Relaxed structures from a DFT study of the fcc Ir(111) / 3.5 C atoms per nm² / fcc Ir(111) junction

They can include metastable forms and reference structures, such as a clean host or a free molecule. Learned potentials proposed many of the starting structures, and made any amorphous part.

The stack (C2Ir89), relaxed in r2SCAN under constraints:
91
Lattice="8.1564 0 0 -4.0782 7.0637 0 0 0 34" pbc="T T F"
Ir 0 1.57 6.5
Ir 2.719 1.57 6.5
Ir 5.438 1.57 6.5
Ir -1.359 3.924 6.5
Ir 1.359 3.924 6.5
Ir 4.078 3.924 6.5
Ir -2.719 6.279 6.5
Ir 0 6.279 6.5
Ir 2.719 6.279 6.5
Ir 1.359 0.785 8.72
Ir 4.078 0.785 8.72
Ir 6.797 0.785 8.72
Ir 0 3.139 8.72
Ir 2.719 3.139 8.72
Ir 5.438 3.139 8.72
Ir -1.359 5.494 8.72
Ir 1.359 5.494 8.72
Ir 4.078 5.494 8.72
Ir 0.004 0.009 10.898
Ir 2.717 0.009 10.898
Ir 6.787 2.347 10.927
Ir 1.353 2.357 10.91
Ir 4.078 2.354 10.916
Ir 0.001 4.703 10.91
Ir 2.718 4.703 10.9
Ir 5.438 4.705 10.907
Ir 1.362 7.061 10.912
Ir 2.697 1.607 13.133
Ir 1.366 3.947 13.136
Ir -0.043 6.28 13.141
Ir 2.77 6.278 13.075
Ir -0.003 1.582 13.174
Ir -1.383 3.92 13.154
Ir 4.076 3.933 13.165
Ir -2.738 6.28 13.155
Ir 5.448 1.504 13.257
C 4.734 0.271 14.861
Ir 2.704 4.844 15.339
Ir -0.004 0.066 15.391
Ir 2.717 0.057 15.373
Ir 4.134 2.316 15.418
Ir -1.351 2.352 15.411
Ir 1.353 2.396 15.386
Ir -0.037 4.713 15.368
Ir 5.407 4.728 15.387
C 1.269 6.246 15.607
Ir 1.347 5.669 17.538
Ir 1.364 0.863 17.601
Ir 6.821 0.879 17.629
Ir 0.014 3.209 17.613
Ir 2.721 3.224 17.587
Ir 5.443 3.194 17.597
Ir -1.367 5.574 17.614
Ir 4.077 5.58 17.602
Ir 4.046 0.893 17.684
Ir 0.009 0.081 19.848
Ir 5.446 0.084 19.823
Ir -1.355 2.448 19.844
Ir 1.367 2.448 19.842
Ir -2.718 4.791 19.836
Ir 0.007 4.801 19.828
Ir 2.723 4.801 19.836
Ir 2.713 0.077 19.852
Ir 4.084 2.453 19.852
Ir 5.44 1.65 22.058
Ir 0.003 1.655 22.058
Ir 2.72 1.655 22.06
Ir -1.358 4.006 22.058
Ir 1.36 4.01 22.053
Ir 4.083 4.006 22.061
Ir -2.72 6.361 22.062
Ir 0.002 6.362 22.056
Ir 2.72 6.362 22.056
Ir 1.36 0.869 24.26
Ir 4.078 0.869 24.26
Ir 6.797 0.869 24.26
Ir 0 3.224 24.26
Ir 2.719 3.224 24.26
Ir 5.438 3.224 24.26
Ir -1.359 5.578 24.26
Ir 1.36 5.578 24.26
Ir 4.078 5.578 24.26
Ir 0 0.084 26.48
Ir 2.719 0.084 26.48
Ir 5.438 0.084 26.48
Ir -1.359 2.439 26.48
Ir 1.36 2.439 26.48
Ir 4.078 2.439 26.48
Ir -2.719 4.793 26.48
Ir 0 4.793 26.48
Ir 2.719 4.793 26.48

The stack (C2Ir89), relaxed in r2SCAN under constraints:
91
Lattice="8.1564 0 0 -4.0782 7.0637 0 0 0 34" pbc="T T F"
Ir 0 1.57 6.5
Ir 2.719 1.57 6.5
Ir 5.438 1.57 6.5
Ir -1.359 3.924 6.5
Ir 1.359 3.924 6.5
Ir 4.078 3.924 6.5
Ir -2.719 6.279 6.5
Ir 0 6.279 6.5
Ir 2.719 6.279 6.5
Ir 1.359 0.785 8.72
Ir 4.078 0.785 8.72
Ir 6.797 0.785 8.72
Ir 0 3.139 8.72
Ir 2.719 3.139 8.72
Ir 5.438 3.139 8.72
Ir -1.359 5.494 8.72
Ir 1.359 5.494 8.72
Ir 4.078 5.494 8.72
Ir 2.724 0.003 10.924
Ir 5.432 0.003 10.924
Ir 8.153 0.001 10.917
Ir 1.363 2.351 10.931
Ir 4.075 2.356 10.92
Ir 6.785 2.353 10.908
Ir -0.003 4.707 10.925
Ir 2.711 4.707 10.933
Ir 5.426 4.692 10.911
Ir -0.044 1.58 13.129
Ir 5.433 1.575 13.139
Ir -2.74 6.239 13.064
Ir 0.003 6.267 13.137
Ir 2.633 1.512 13.174
Ir -1.374 3.911 13.151
Ir 1.339 3.917 13.153
Ir 4.063 3.916 13.168
Ir 2.717 6.29 13.15
C 2.177 1.109 15.099
Ir 4.127 5.634 15.346
Ir 4.142 0.821 15.416
Ir 6.844 0.823 15.388
Ir 0.015 3.121 15.392
Ir 2.645 3.068 15.433
Ir 5.469 3.152 15.385
Ir -1.33 5.464 15.367
Ir 1.414 5.492 15.39
C -2.566 7.022 15.662
Ir -0.001 1.643 17.627
Ir 5.469 1.632 17.611
Ir -1.345 3.964 17.619
Ir 1.37 3.962 17.61
Ir 4.101 3.984 17.584
Ir 0.037 6.32 17.621
Ir 2.743 6.343 17.601
Ir -2.684 6.428 17.586
Ir 2.769 1.649 17.7
Ir 0.028 0.038 19.833
Ir 2.747 0.03 19.846
Ir 5.466 0.045 19.833
Ir 1.382 2.403 19.849
Ir -2.699 4.75 19.848
Ir 0.018 4.755 19.838
Ir 2.745 4.76 19.825
Ir -1.331 2.401 19.863
Ir 4.111 2.413 19.855
Ir 0.029 1.614 22.084
Ir 2.748 1.615 22.085
Ir 5.465 1.618 22.079
Ir -1.332 3.969 22.085
Ir 1.386 3.973 22.083
Ir 4.104 3.97 22.082
Ir -2.692 6.323 22.081
Ir 0.026 6.324 22.084
Ir 2.747 6.325 22.08
Ir 1.385 0.83 24.271
Ir 4.104 0.83 24.271
Ir 6.823 0.83 24.271
Ir 0.026 3.184 24.271
Ir 2.745 3.184 24.271
Ir 5.464 3.184 24.271
Ir -1.333 5.539 24.271
Ir 1.385 5.539 24.271
Ir 4.104 5.539 24.271
Ir 0.026 0.045 26.491
Ir 2.745 0.045 26.491
Ir 5.464 0.045 26.491
Ir -1.333 2.399 26.491
Ir 1.385 2.399 26.491
Ir 4.104 2.399 26.491
Ir -2.693 4.754 26.491
Ir 0.026 4.754 26.491
Ir 2.745 4.754 26.491

The stack (C2Ir89), relaxed in r2SCAN under constraints:
91
Lattice="8.1564 0 0 -4.0782 7.0637 0 0 0 34" pbc="T T F"
Ir 0 1.57 6.5
Ir 2.719 1.57 6.5
Ir 5.438 1.57 6.5
Ir -1.359 3.924 6.5
Ir 1.359 3.924 6.5
Ir 4.078 3.924 6.5
Ir -2.719 6.279 6.5
Ir 0 6.279 6.5
Ir 2.719 6.279 6.5
Ir 1.359 0.785 8.72
Ir 4.078 0.785 8.72
Ir 6.797 0.785 8.72
Ir 0 3.139 8.72
Ir 2.719 3.139 8.72
Ir 5.438 3.139 8.72
Ir -1.359 5.494 8.72
Ir 1.359 5.494 8.72
Ir 4.078 5.494 8.72
Ir 5.43 0.002 10.924
Ir 1.365 2.345 10.909
Ir 4.077 2.348 10.922
Ir -1.358 2.354 10.925
Ir -2.716 4.704 10.931
Ir -0.003 4.715 10.932
Ir 2.717 4.707 10.916
Ir -4.061 7.062 10.911
Ir -1.363 7.061 10.917
Ir 2.713 1.56 13.144
Ir 5.441 1.582 13.141
Ir 1.37 3.884 13.129
Ir 2.763 6.283 13.064
Ir 0.017 1.567 13.152
Ir -1.344 3.912 13.157
Ir 4.065 3.916 13.153
Ir 0.09 6.236 13.177
Ir -2.706 6.267 13.177
C 0.668 6.039 15.106
Ir 6.811 0.828 15.343
Ir 3.927 5.464 15.331
Ir 1.336 0.803 15.379
Ir 4.019 0.826 15.399
Ir 0.007 3.158 15.38
Ir 2.657 3.163 15.375
Ir 5.409 3.189 15.375
Ir -1.261 5.461 15.42
C 2 6.046 15.659
Ir -0.052 1.554 17.636
Ir 2.646 1.561 17.632
Ir 5.37 1.567 17.638
Ir -1.41 3.908 17.623
Ir 1.287 3.881 17.643
Ir 4.003 3.904 17.623
Ir 2.573 6.239 17.585
Ir -2.79 6.26 17.605
Ir -0.108 6.278 17.709
Ir 6.722 0.764 19.839
Ir 5.363 3.129 19.847
Ir 1.29 5.473 19.847
Ir 4 5.474 19.845
Ir 1.282 0.758 19.85
Ir 4.009 0.781 19.861
Ir -0.079 3.121 19.851
Ir 2.649 3.124 19.858
Ir -1.443 5.469 19.857
Ir 1.285 2.334 22.071
Ir 4.004 2.342 22.076
Ir 6.726 2.341 22.072
Ir -0.07 4.694 22.071
Ir 2.646 4.695 22.071
Ir 5.37 4.692 22.076
Ir -1.433 7.048 22.073
Ir 4.002 7.047 22.069
Ir 1.286 7.05 22.071
Ir -0.075 1.553 24.273
Ir 2.644 1.553 24.273
Ir 5.363 1.553 24.273
Ir -1.434 3.908 24.273
Ir 1.285 3.908 24.273
Ir 4.003 3.908 24.273
Ir -2.794 6.263 24.273
Ir -0.075 6.263 24.273
Ir 2.644 6.263 24.273
Ir 1.285 0.769 26.493
Ir 4.003 0.769 26.493
Ir 6.722 0.769 26.493
Ir -0.075 3.123 26.493
Ir 2.644 3.123 26.493
Ir 5.363 3.123 26.493
Ir -1.434 5.478 26.493
Ir 1.285 5.478 26.493
Ir 4.003 5.478 26.493

The stack (C2Ir88), relaxed in r2SCAN under constraints:
90
Lattice="8.1564 0 0 -4.0782 7.0637 0 0 0 34" pbc="T T F"
Ir 0 1.57 6.5
Ir 2.719 1.57 6.5
Ir 5.438 1.57 6.5
Ir -1.359 3.924 6.5
Ir 1.359 3.924 6.5
Ir 4.078 3.924 6.5
Ir -2.719 6.279 6.5
Ir 0 6.279 6.5
Ir 2.719 6.279 6.5
Ir 1.359 0.785 8.72
Ir 4.078 0.785 8.72
Ir 6.797 0.785 8.72
Ir 0 3.139 8.72
Ir 2.719 3.139 8.72
Ir 5.438 3.139 8.72
Ir -1.359 5.494 8.72
Ir 1.359 5.494 8.72
Ir 4.078 5.494 8.72
Ir 2.717 0.004 10.915
Ir 6.795 2.349 10.909
Ir 1.355 2.356 10.916
Ir 4.08 2.354 10.917
Ir -2.709 4.719 10.933
Ir -0.012 4.717 10.932
Ir 2.717 4.71 10.913
Ir 1.36 7.063 10.916
Ir 4.074 7.062 10.916
Ir -0.003 1.572 13.15
Ir 2.716 1.57 13.14
Ir 5.434 1.572 13.149
Ir -1.363 3.913 13.146
Ir 1.357 3.93 13.136
Ir 4.074 3.929 13.137
Ir -2.722 6.273 13.147
Ir -0.002 6.274 13.146
Ir 2.716 6.272 13.159
Ir 2.715 3.082 15.305
Ir 1.341 0.766 15.351
Ir 4.092 0.768 15.352
Ir 6.795 0.799 15.406
Ir -0.004 3.13 15.379
Ir 5.435 3.129 15.38
Ir -1.363 5.474 15.382
Ir 1.336 5.483 15.38
Ir 4.094 5.484 15.38
C 2.711 2.925 17.211
Ir -1.365 7.014 17.541
Ir -0.006 0.053 17.597
Ir 5.437 0.051 17.597
Ir -1.364 2.362 17.592
Ir -0.008 4.67 17.588
Ir 5.434 4.67 17.588
Ir 2.716 4.774 17.645
C 2.713 1.8 17.968
Ir -0.003 1.59 19.808
Ir 5.433 1.59 19.809
Ir -1.364 3.921 19.777
Ir 1.338 3.953 19.833
Ir 4.09 3.953 19.833
Ir -2.743 6.301 19.805
Ir 0.017 6.301 19.806
Ir 2.715 6.312 19.8
Ir 2.714 1.637 19.873
Ir 6.793 0.805 22.05
Ir -0.003 3.15 22.042
Ir 2.715 3.148 22.047
Ir 5.433 3.15 22.041
Ir -1.364 5.509 22.034
Ir 1.353 5.51 22.049
Ir 4.077 5.51 22.048
Ir 1.353 0.791 22.054
Ir 4.075 0.791 22.053
Ir -0.006 0.011 24.244
Ir 2.713 0.011 24.244
Ir 5.432 0.011 24.244
Ir -1.365 2.365 24.244
Ir 1.354 2.365 24.244
Ir 4.072 2.365 24.244
Ir -2.725 4.72 24.244
Ir -0.006 4.72 24.244
Ir 2.713 4.72 24.244
Ir -0.006 1.58 26.464
Ir 2.713 1.58 26.464
Ir 5.432 1.58 26.464
Ir -1.365 3.935 26.464
Ir 1.354 3.935 26.464
Ir 4.072 3.935 26.464
Ir -2.725 6.29 26.464
Ir -0.006 6.29 26.464
Ir 2.713 6.29 26.464

The stack (C2Ir90), relaxed in r2SCAN under constraints:
92
Lattice="8.1564 0 0 -4.0782 7.0637 0 0 0 34" pbc="T T F"
Ir 0 1.57 6.5
Ir 2.719 1.57 6.5
Ir 5.438 1.57 6.5
Ir -1.359 3.924 6.5
Ir 1.359 3.924 6.5
Ir 4.078 3.924 6.5
Ir -2.719 6.279 6.5
Ir 0 6.279 6.5
Ir 2.719 6.279 6.5
Ir 1.359 0.785 8.72
Ir 4.078 0.785 8.72
Ir 6.797 0.785 8.72
Ir 0 3.139 8.72
Ir 2.719 3.139 8.72
Ir 5.438 3.139 8.72
Ir -1.359 5.494 8.72
Ir 1.359 5.494 8.72
Ir 4.078 5.494 8.72
Ir 5.437 0 10.925
Ir 1.36 2.355 10.895
Ir 4.082 2.353 10.917
Ir 6.792 2.354 10.916
Ir -2.719 4.709 10.882
Ir -0.003 4.713 10.916
Ir 2.72 4.714 10.917
Ir -1.357 7.059 10.916
Ir 4.075 7.059 10.916
Ir -0.072 1.528 13.127
Ir 2.791 1.528 13.128
Ir -1.317 3.899 13.121
Ir 4.036 3.9 13.123
Ir 1.359 4.008 13.128
Ir -2.72 6.328 13.121
Ir 5.437 1.55 13.204
Ir 0.017 6.289 13.203
Ir 2.701 6.289 13.204
C 1.361 2.356 14.332
C -2.715 4.712 14.366
Ir 4.1 0.776 15.487
Ir 6.782 0.777 15.484
Ir 1.363 5.517 15.486
Ir 1.363 0.737 15.568
Ir 5.442 3.056 15.559
Ir -0.04 3.167 15.568
Ir 2.766 3.167 15.567
Ir -1.282 5.539 15.561
Ir 4.007 5.54 15.559
Ir 0 0.008 17.764
Ir 2.725 0.007 17.765
Ir 5.442 0.003 17.751
Ir -1.353 2.351 17.764
Ir 1.364 2.358 17.802
Ir 4.08 2.352 17.764
Ir -2.715 4.711 17.788
Ir 0.009 4.712 17.765
Ir 2.718 4.713 17.764
Ir -0.003 1.568 19.984
Ir 2.729 1.569 19.984
Ir 5.441 1.572 19.979
Ir -1.354 3.924 19.986
Ir 1.364 3.934 19.984
Ir 4.079 3.925 19.986
Ir -2.716 6.284 19.986
Ir 0.004 6.281 19.979
Ir 2.723 6.281 19.979
Ir 1.363 0.787 22.214
Ir 4.082 0.787 22.214
Ir 6.801 0.787 22.214
Ir 0.004 3.142 22.214
Ir 2.723 3.142 22.215
Ir 5.442 3.142 22.21
Ir -1.356 5.496 22.21
Ir 1.363 5.496 22.214
Ir 4.082 5.497 22.21
Ir 0.003 0.002 24.411
Ir 2.722 0.002 24.411
Ir 5.44 0.002 24.411
Ir -1.357 2.356 24.411
Ir 1.362 2.356 24.411
Ir 4.081 2.356 24.411
Ir -2.716 4.711 24.411
Ir 0.003 4.711 24.411
Ir 2.722 4.711 24.411
Ir 0.003 1.571 26.631
Ir 2.722 1.571 26.631
Ir 5.44 1.571 26.631
Ir -1.357 3.926 26.631
Ir 1.362 3.926 26.631
Ir 4.081 3.926 26.631
Ir -2.716 6.28 26.631
Ir 0.003 6.28 26.631
Ir 2.722 6.28 26.631

One of the parted halves (CIr53), relaxed in r2SCAN with the first 18 atoms held:
54
Lattice="8.1564 0 0 -4.0782 7.0637 0 0 0 34" pbc="T T F"
Ir 0 1.57 6.5
Ir 2.719 1.57 6.5
Ir 5.438 1.57 6.5
Ir -1.359 3.924 6.5
Ir 1.359 3.924 6.5
Ir 4.078 3.924 6.5
Ir -2.719 6.279 6.5
Ir 0 6.279 6.5
Ir 2.719 6.279 6.5
Ir 1.359 0.785 8.72
Ir 4.078 0.785 8.72
Ir 6.797 0.785 8.72
Ir 0 3.139 8.72
Ir 2.719 3.139 8.72
Ir 5.438 3.139 8.72
Ir -1.359 5.494 8.72
Ir 1.359 5.494 8.72
Ir 4.078 5.494 8.72
Ir 1.36 2.35 10.911
Ir 6.798 2.345 10.918
Ir 4.076 2.351 10.927
Ir 2.716 4.707 10.912
Ir 5.432 4.711 10.918
Ir -1.361 7.063 10.911
Ir 1.359 7.058 10.913
Ir 4.078 7.061 10.918
Ir -0.001 4.706 10.954
Ir -0.008 1.574 13.149
Ir 2.722 1.566 13.147
Ir -1.368 3.914 13.147
Ir -2.714 6.262 13.149
Ir 2.715 6.271 13.149
Ir 5.436 1.562 13.151
Ir 1.36 3.917 13.158
Ir 4.075 3.919 13.152
Ir -0.001 6.275 13.159
Ir 1.382 0.791 15.325
Ir 1.35 5.481 15.326
Ir 4.066 0.818 15.391
Ir 6.802 0.79 15.367
Ir 0.011 3.127 15.36
Ir 2.747 3.101 15.391
Ir 5.403 3.112 15.382
Ir -1.358 5.498 15.36
Ir 4.091 5.484 15.367
Ir 6.743 2.371 17.491
Ir 5.432 4.642 17.489
Ir 0.011 4.705 17.529
Ir 2.707 4.743 17.506
Ir 1.39 7.026 17.505
Ir 1.354 2.429 17.557
Ir -1.289 7.006 17.558
Ir 4.019 7.02 17.604
C 1.407 0.802 18.57

One of the parted halves (CIr36), relaxed in r2SCAN with the first 18 atoms held:
37
Lattice="8.1564 0 0 -4.0782 7.0637 0 0 0 34" pbc="T T F"
Ir 1.367 2.299 24.251
Ir 4.086 2.299 24.251
Ir 6.805 2.299 24.251
Ir 0.008 4.653 24.251
Ir 2.727 4.653 24.251
Ir 5.446 4.653 24.251
Ir -1.351 7.008 24.251
Ir 1.367 7.008 24.251
Ir 4.086 7.008 24.251
Ir 0.008 1.514 26.471
Ir 2.727 1.514 26.471
Ir 5.446 1.514 26.471
Ir -1.351 3.868 26.471
Ir 1.367 3.868 26.471
Ir 4.086 3.868 26.471
Ir -2.711 6.223 26.471
Ir 0.008 6.223 26.471
Ir 2.727 6.223 26.471
C -1.349 5.439 18.826
Ir -1.348 3.789 19.819
Ir -2.778 6.265 19.819
Ir 0.08 6.265 19.818
Ir 0.017 1.519 19.878
Ir 5.444 1.517 19.877
Ir 2.728 1.567 19.899
Ir 1.414 3.843 19.899
Ir 4.046 3.845 19.899
Ir 2.729 6.219 19.877
Ir 1.376 0.721 22.064
Ir 4.082 0.72 22.063
Ir 6.807 0.73 22.072
Ir 0.005 3.095 22.064
Ir 2.73 3.085 22.089
Ir 5.454 3.095 22.063
Ir -1.35 5.439 22.102
Ir 1.358 5.439 22.063
Ir 4.1 5.439 22.063

One of the parted halves (CIr54), relaxed in r2SCAN with the first 18 atoms held:
55
Lattice="8.1564 0 0 -4.0782 7.0637 0 0 0 34" pbc="T T F"
Ir 0 1.57 6.5
Ir 2.719 1.57 6.5
Ir 5.438 1.57 6.5
Ir -1.359 3.924 6.5
Ir 1.359 3.924 6.5
Ir 4.078 3.924 6.5
Ir -2.719 6.279 6.5
Ir 0 6.279 6.5
Ir 2.719 6.279 6.5
Ir 1.359 0.785 8.72
Ir 4.078 0.785 8.72
Ir 6.797 0.785 8.72
Ir 0 3.139 8.72
Ir 2.719 3.139 8.72
Ir 5.438 3.139 8.72
Ir -1.359 5.494 8.72
Ir 1.359 5.494 8.72
Ir 4.078 5.494 8.72
Ir 2.722 0 10.916
Ir 5.439 0 10.916
Ir 1.364 2.353 10.925
Ir 4.081 2.353 10.916
Ir 6.797 2.353 10.924
Ir -2.718 4.711 10.918
Ir 0.003 4.712 10.925
Ir 2.725 4.711 10.918
Ir -4.075 7.061 10.918
Ir 0.004 1.569 13.153
Ir 2.716 1.572 13.151
Ir 5.447 1.572 13.152
Ir -1.355 3.923 13.153
Ir 1.365 3.925 13.153
Ir 4.084 3.926 13.153
Ir -2.717 6.277 13.152
Ir 0.003 6.271 13.151
Ir 2.725 6.278 13.153
Ir 4.084 0.784 15.322
Ir 0.006 3.139 15.348
Ir 1.381 0.783 15.369
Ir 6.788 0.784 15.368
Ir 2.732 3.125 15.367
Ir 5.436 3.127 15.368
Ir -1.348 5.507 15.369
Ir 1.358 5.507 15.367
Ir 4.082 5.492 15.352
Ir 0.006 0 17.543
Ir -1.315 2.376 17.521
Ir 1.324 2.38 17.521
Ir -2.712 4.708 17.543
Ir 0.008 4.659 17.52
Ir 2.724 4.709 17.542
Ir 4.084 2.435 17.605
Ir -1.423 7.024 17.602
Ir 1.434 7.024 17.605
C 4.082 0.784 18.602

One of the parted halves (CIr35), relaxed in r2SCAN with the first 18 atoms held:
36
Lattice="8.1564 0 0 -4.0782 7.0637 0 0 0 34" pbc="T T F"
Ir 1.367 2.299 24.251
Ir 4.086 2.299 24.251
Ir 6.805 2.299 24.251
Ir 0.008 4.653 24.251
Ir 2.727 4.653 24.251
Ir 5.446 4.653 24.251
Ir -1.351 7.008 24.251
Ir 1.367 7.008 24.251
Ir 4.086 7.008 24.251
Ir 0.008 1.514 26.471
Ir 2.727 1.514 26.471
Ir 5.446 1.514 26.471
Ir -1.351 3.868 26.471
Ir 1.367 3.868 26.471
Ir 4.086 3.868 26.471
Ir -2.711 6.223 26.471
Ir 0.008 6.223 26.471
Ir 2.727 6.223 26.471
C 0.06 3.053 18.856
Ir -1.408 3.902 19.812
Ir 0.003 1.425 19.861
Ir 5.395 1.486 19.929
Ir 1.441 3.924 19.859
Ir 4.116 3.899 19.914
Ir -2.719 6.184 19.915
Ir 2.743 6.217 19.874
Ir 0.005 6.286 19.928
Ir 1.393 0.754 22.041
Ir 2.719 3.053 22.04
Ir 4.064 0.744 22.054
Ir 6.816 0.734 22.07
Ir 0.029 3.075 22.097
Ir 5.451 3.072 22.059
Ir -1.334 5.443 22.059
Ir 1.372 5.432 22.071
Ir 4.079 5.445 22.102

One of the parted halves (C2Ir35), relaxed in r2SCAN with the first 18 atoms held:
37
Lattice="8.1564 0 0 -4.0782 7.0637 0 0 0 34" pbc="T T F"
Ir 1.367 2.299 24.251
Ir 4.086 2.299 24.251
Ir 6.805 2.299 24.251
Ir 0.008 4.653 24.251
Ir 2.727 4.653 24.251
Ir 5.446 4.653 24.251
Ir -1.351 7.008 24.251
Ir 1.367 7.008 24.251
Ir 4.086 7.008 24.251
Ir 0.008 1.514 26.471
Ir 2.727 1.514 26.471
Ir 5.446 1.514 26.471
Ir -1.351 3.868 26.471
Ir 1.367 3.868 26.471
Ir 4.086 3.868 26.471
Ir -2.711 6.223 26.471
Ir 0.008 6.223 26.471
Ir 2.727 6.223 26.471
C 5.272 2.988 18.81
C -1.357 5.642 18.81
Ir -1.345 3.868 19.73
Ir 5.474 1.427 19.861
Ir 0.047 1.542 19.921
Ir 1.362 3.822 19.921
Ir 3.969 3.883 19.867
Ir 0.097 6.248 19.861
Ir 2.728 6.218 19.866
Ir -2.783 6.322 19.866
Ir 1.397 0.744 22.057
Ir 4.067 0.74 22.05
Ir 6.807 0.729 22.084
Ir -0.004 3.093 22.055
Ir 2.73 3.053 22.056
Ir 5.437 3.085 22.086
Ir -1.356 5.445 22.086
Ir 1.37 5.44 22.085
Ir 4.105 5.428 22.052

One of the parted halves (CIr53), relaxed in r2SCAN with the first 18 atoms held:
54
Lattice="8.1564 0 0 -4.0782 7.0637 0 0 0 34" pbc="T T F"
Ir 0 1.57 6.5
Ir 2.719 1.57 6.5
Ir 5.438 1.57 6.5
Ir -1.359 3.924 6.5
Ir 1.359 3.924 6.5
Ir 4.078 3.924 6.5
Ir -2.719 6.279 6.5
Ir 0 6.279 6.5
Ir 2.719 6.279 6.5
Ir 1.359 0.785 8.72
Ir 4.078 0.785 8.72
Ir 6.797 0.785 8.72
Ir 0 3.139 8.72
Ir 2.719 3.139 8.72
Ir 5.438 3.139 8.72
Ir -1.359 5.494 8.72
Ir 1.359 5.494 8.72
Ir 4.078 5.494 8.72
Ir 2.713 0.001 10.917
Ir 5.443 0.001 10.918
Ir -1.357 2.354 10.912
Ir 1.356 2.356 10.912
Ir 4.078 2.355 10.928
Ir 2.721 4.708 10.911
Ir 5.433 4.708 10.911
Ir 4.077 7.063 10.918
Ir 0.001 4.709 10.955
Ir 4.078 3.918 13.147
Ir -2.707 6.28 13.149
Ir -0.001 6.287 13.146
Ir 2.709 6.28 13.148
Ir 0.001 1.574 13.151
Ir 2.718 1.57 13.151
Ir 5.44 1.573 13.152
Ir -1.362 3.923 13.158
Ir 1.361 3.925 13.158
Ir 0 3.151 15.325
Ir 4.078 5.467 15.324
Ir 1.368 0.773 15.366
Ir 4.079 0.822 15.383
Ir 6.789 0.772 15.367
Ir 2.76 3.128 15.393
Ir 5.396 3.129 15.39
Ir -1.368 5.487 15.36
Ir 1.368 5.487 15.36
Ir 2.765 0.03 17.49
Ir 5.39 0.037 17.49
Ir -1.317 2.34 17.503
Ir 1.321 2.341 17.504
Ir -0.001 4.694 17.529
Ir 0.001 0.066 17.605
Ir -2.641 4.67 17.558
Ir 2.64 4.671 17.557
C 4.078 5.436 18.569

One of the parted halves (CIr36), relaxed in r2SCAN with the first 18 atoms held:
37
Lattice="8.1564 0 0 -4.0782 7.0637 0 0 0 34" pbc="T T F"
Ir 1.367 2.299 24.251
Ir 4.086 2.299 24.251
Ir 6.805 2.299 24.251
Ir 0.008 4.653 24.251
Ir 2.727 4.653 24.251
Ir 5.446 4.653 24.251
Ir -1.351 7.008 24.251
Ir 1.367 7.008 24.251
Ir 4.086 7.008 24.251
Ir 0.008 1.514 26.471
Ir 2.727 1.514 26.471
Ir 5.446 1.514 26.471
Ir -1.351 3.868 26.471
Ir 1.367 3.868 26.471
Ir 4.086 3.868 26.471
Ir -2.711 6.223 26.471
Ir 0.008 6.223 26.471
Ir 2.727 6.223 26.471
C 1.368 5.438 18.825
Ir 1.368 3.788 19.819
Ir -0.061 6.265 19.819
Ir 2.797 6.264 19.819
Ir 0.004 1.517 19.878
Ir 2.734 1.518 19.879
Ir 5.445 1.566 19.9
Ir -1.393 3.845 19.899
Ir 4.131 3.842 19.9
Ir -2.711 6.218 19.877
Ir 1.368 0.73 22.072
Ir 4.094 0.72 22.064
Ir 6.8 0.719 22.063
Ir 0.015 3.094 22.063
Ir 2.723 3.095 22.064
Ir 5.447 3.085 22.09
Ir -1.339 5.439 22.063
Ir 1.367 5.438 22.102
Ir 4.075 5.439 22.063

One of the parted halves (CIr54), relaxed in r2SCAN with the first 18 atoms held:
55
Lattice="8.1564 0 0 -4.0782 7.0637 0 0 0 34" pbc="T T F"
Ir 0 1.57 6.5
Ir 2.719 1.57 6.5
Ir 5.438 1.57 6.5
Ir -1.359 3.924 6.5
Ir 1.359 3.924 6.5
Ir 4.078 3.924 6.5
Ir -2.719 6.279 6.5
Ir 0 6.279 6.5
Ir 2.719 6.279 6.5
Ir 1.359 0.785 8.72
Ir 4.078 0.785 8.72
Ir 6.797 0.785 8.72
Ir 0 3.139 8.72
Ir 2.719 3.139 8.72
Ir 5.438 3.139 8.72
Ir -1.359 5.494 8.72
Ir 1.359 5.494 8.72
Ir 4.078 5.494 8.72
Ir 0 0 10.916
Ir 5.439 0 10.916
Ir -1.359 2.354 10.916
Ir 1.358 2.353 10.924
Ir 4.082 2.354 10.925
Ir -2.714 4.712 10.917
Ir -0.001 4.711 10.918
Ir 2.72 4.712 10.925
Ir -1.358 7.061 10.918
Ir 0.008 1.573 13.152
Ir 2.721 1.57 13.152
Ir 5.433 1.572 13.151
Ir -1.356 3.926 13.153
Ir 1.362 3.924 13.152
Ir 4.082 3.925 13.153
Ir -2.714 6.279 13.153
Ir 0 6.278 13.152
Ir 2.72 6.272 13.151
Ir 6.8 0.785 15.322
Ir 2.721 3.14 15.347
Ir 1.348 0.785 15.367
Ir 4.096 0.783 15.369
Ir -0.004 3.127 15.367
Ir 5.448 3.126 15.366
Ir -1.358 5.493 15.352
Ir 1.368 5.508 15.369
Ir 4.074 5.508 15.366
Ir 2.722 0.001 17.542
Ir 1.401 2.377 17.52
Ir 4.04 2.381 17.52
Ir -2.716 4.709 17.541
Ir 0.004 4.709 17.542
Ir 2.724 4.66 17.52
Ir -1.356 2.435 17.604
Ir -4.006 7.024 17.604
Ir 1.293 7.024 17.602
C 6.799 0.784 18.603

One of the parted halves (CIr35), relaxed in r2SCAN with the first 18 atoms held:
36
Lattice="8.1564 0 0 -4.0782 7.0637 0 0 0 34" pbc="T T F"
Ir 1.367 2.299 24.251
Ir 4.086 2.299 24.251
Ir 6.805 2.299 24.251
Ir 0.008 4.653 24.251
Ir 2.727 4.653 24.251
Ir 5.446 4.653 24.251
Ir -1.351 7.008 24.251
Ir 1.367 7.008 24.251
Ir 4.086 7.008 24.251
Ir 0.008 1.514 26.471
Ir 2.727 1.514 26.471
Ir 5.446 1.514 26.471
Ir -1.351 3.868 26.471
Ir 1.367 3.868 26.471
Ir 4.086 3.868 26.471
Ir -2.711 6.223 26.471
Ir 0.008 6.223 26.471
Ir 2.727 6.223 26.471
C 1.367 5.498 18.855
Ir 1.367 3.802 19.812
Ir 0.048 1.524 19.914
Ir 2.688 1.526 19.915
Ir -1.402 3.84 19.93
Ir 4.138 3.833 19.929
Ir -2.709 6.238 19.875
Ir -0.072 6.263 19.861
Ir 2.81 6.258 19.86
Ir 4.119 0.738 22.042
Ir 6.774 0.737 22.04
Ir 1.369 0.719 22.102
Ir 0 3.094 22.059
Ir 2.739 3.096 22.059
Ir 5.447 3.056 22.055
Ir -1.343 5.445 22.071
Ir 4.082 5.445 22.072
Ir 1.37 5.46 22.097
